Relaxed surfaces of Ba2ThTe4 (Pbam)

Miller indices refer to the conventional cell with roughly a = 8.8 Å, b = 14.2 Å, c = 4.8 Å. A slab's termination, or an adsorbate's site, needn't be the most stable one. Unless it was free, the lattice is the bulk crystal's, which may come from another functional.

A (201) slab (16 Ba, 32 Te and 8 Th atoms), relaxed in r2SCAN+rVV10 with the first 24 atoms held:
56
Lattice="12.9446 0 0 0 13.8281 0 0 0 27.4989" pbc="T T F"
Te 6.809 2.869 11.307
Te 0.336 4.045 11.307
Te 10.666 0.716 12.001
Te 4.194 6.198 12.001
Th 7.555 0 12.141
Th 1.083 6.914 12.141
Te 10.916 7.63 12.281
Te 4.444 13.112 12.281
Te 1.829 9.783 12.975
Te 8.301 10.959 12.975
Ba 5.236 9.429 13.166
Ba 11.709 11.313 13.166
Ba 12.753 2.515 14.333
Ba 6.281 4.399 14.333
Te 3.215 2.869 14.524
Te 9.688 4.045 14.524
Te 7.073 0.716 15.218
Te 0.601 6.198 15.218
Th 3.962 0 15.358
Th 10.434 6.914 15.358
Te 7.323 7.63 15.497
Te 0.851 13.112 15.497
Te 11.181 9.783 16.192
Te 4.708 10.959 16.192
Te 10.572 2.854 7.831
Te 4.1 4.06 7.831
Ba 7.223 2.768 8
Ba 0.751 4.146 8
Te 1.271 0.66 8.906
Te 7.743 6.254 8.906
Th 11.195 0.093 9.117
Th 4.723 6.822 9.117
Te 1.622 7.507 9.077
Te 8.094 13.235 9.077
Te 5.357 9.767 9.565
Te 11.829 10.976 9.565
Ba 8.763 9.514 9.857
Ba 2.291 11.228 9.857
Ba 3.417 2.463 11.039
Ba 9.889 4.451 11.039
Ba 1.628 9.377 16.46
Ba 8.1 11.365 16.46
Ba 9.226 2.6 17.642
Ba 2.754 4.314 17.642
Te 12.633 2.853 17.934
Te 6.16 4.062 17.934
Te 3.423 0.593 18.422
Te 9.895 6.321 18.422
Th 6.794 7.007 18.382
Th 0.322 13.736 18.382
Te 3.774 7.574 18.593
Te 10.246 13.168 18.593
Ba 10.766 9.682 19.499
Ba 4.293 11.06 19.499
Te 7.417 9.768 19.668
Te 0.945 10.974 19.668

A (110) slab (8 Ba, 16 Te and 4 Th atoms), relaxed in r2SCAN+rVV10:
28
Lattice="4.8224 0 0 0 16.3021 0 0 0 29.1115" pbc="T T F"
Te 2.411 2.776 8.253
Ba 0 12.318 8.301
Te 0 8.829 8.824
Ba 0 4.874 9.304
Te 0 15.453 9.631
Te 2.411 12.134 10.441
Th 2.411 0.975 10.664
Th 2.411 9.043 10.932
Te 2.411 6.064 11.489
Te 0 2.599 12.081
Ba 0 13.263 12.66
Te 0 9.584 12.939
Te 2.411 15.554 13.316
Ba 0 5.737 13.944
Ba 0 0.824 15.168
Te 2.411 7.309 15.795
Te 0 13.278 16.172
Ba 0 9.599 16.451
Te 0 3.962 17.03
Te 2.411 0.496 17.623
Th 2.411 13.82 18.179
Th 2.411 5.585 18.448
Te 2.411 10.728 18.67
Te 0 7.409 19.48
Ba 0 1.686 19.808
Te 0 14.034 20.287
Ba 0 10.545 20.811
Te 2.411 3.784 20.858

A (111) slab (12 Ba, 24 Te and 6 Th atoms), relaxed in r2SCAN+rVV10 with the first 14 atoms held:
42
Lattice="9.8892 0 0 2.3516 14.4549 0 0 0 26.5706" pbc="T T F"
Te 9.153 1.576 11.928
Te 3.138 3.81 11.982
Ba 10.623 9.095 12.188
Te 9.258 12.407 12.399
Ba 5.87 1.645 12.918
Te 7.339 8.486 12.972
Th 10.131 4.162 13.285
Th 6.362 11.389 13.285
Te 5.385 14.293 13.599
Ba 4.502 6.679 13.653
Te 3.465 10.371 14.171
Ba 11.99 13.684 14.383
Te 7.234 4.513 14.588
Te 1.218 6.747 14.643
Te 1.538 3.059 7.72
Te 5.569 5.191 8.268
Ba 2.992 10.684 8.357
Te 11.566 13.718 8.483
Te 9.664 9.82 8.703
Ba 8.218 2.969 8.855
Th 2.742 5.241 9.347
Th 8.852 12.703 9.432
Te 5.404 1.052 9.477
Ba 6.929 7.948 9.647
Te 5.87 11.608 10.112
Ba 2.112 0.637 10.178
Te 3.514 8.086 10.468
Te 9.666 5.807 10.618
Te 0.706 2.517 15.953
Te 6.858 0.237 16.102
Ba 8.26 7.686 16.393
Te 6.853 11.17 16.459
Ba 3.443 0.375 16.924
Te 4.968 7.272 17.094
Th 3.871 10.075 17.139
Th 7.63 3.082 17.223
Ba 2.154 5.354 17.716
Te 3.06 12.959 17.868
Te 11.046 9.061 18.088
Ba 9.732 12.094 18.213
Te 4.803 3.132 18.303
Te 8.834 5.264 18.851

A (110) slab (16 Ba, 32 Te and 8 Th atoms), relaxed in r2SCAN+rVV10:
56
Lattice="9.6448 0 0 0 16.3021 0 0 0 31.7824" pbc="T T F"
Ba 0 12.877 8.256
Te 2.416 14.615 9.528
Te 7.229 14.615 9.528
Ba 4.822 7.6 9.59
Te 4.822 4.134 10.202
Te 0 3.924 10.3
Ba 4.822 0.526 10.708
Ba 0 0.497 10.829
Te 0 11.039 10.915
Te 4.822 10.992 10.887
Te 2.326 7.524 11.61
Te 7.318 7.524 11.61
Th 2.449 12.717 12.088
Th 7.196 12.717 12.088
Th 2.373 4.53 12.268
Th 7.272 4.53 12.268
Te 2.454 1.493 12.932
Te 7.191 1.493 12.932
Te 0 14.344 13.448
Te 4.822 14.381 13.414
Ba 0 8.533 13.838
Ba 4.822 8.532 13.861
Te 4.822 4.958 14.333
Te 0 4.978 14.364
Te 2.397 10.902 14.557
Te 7.248 10.902 14.557
Ba 0 1.263 15.329
Ba 4.822 1.292 15.357
Ba 4.822 12.426 16.425
Ba 0 12.454 16.454
Te 2.397 2.815 17.226
Te 7.248 2.815 17.226
Te 0 8.739 17.419
Te 4.822 8.759 17.45
Ba 0 5.184 17.944
Ba 4.822 5.186 17.922
Te 0 15.675 18.335
Te 4.822 15.639 18.368
Te 2.454 12.224 18.851
Te 7.191 12.224 18.851
Th 2.373 9.187 19.515
Th 7.272 9.187 19.515
Th 2.449 1 19.694
Th 7.196 1 19.694
Te 2.326 6.194 20.172
Te 7.318 6.194 20.172
Te 0 2.678 20.867
Te 4.822 2.725 20.896
Ba 0 13.221 20.953
Ba 4.822 13.192 21.075
Te 0 9.793 21.483
Te 4.822 9.583 21.581
Ba 4.822 6.118 22.192
Te 2.416 15.405 22.255
Te 7.229 15.405 22.255
Ba 0 0.84 23.527
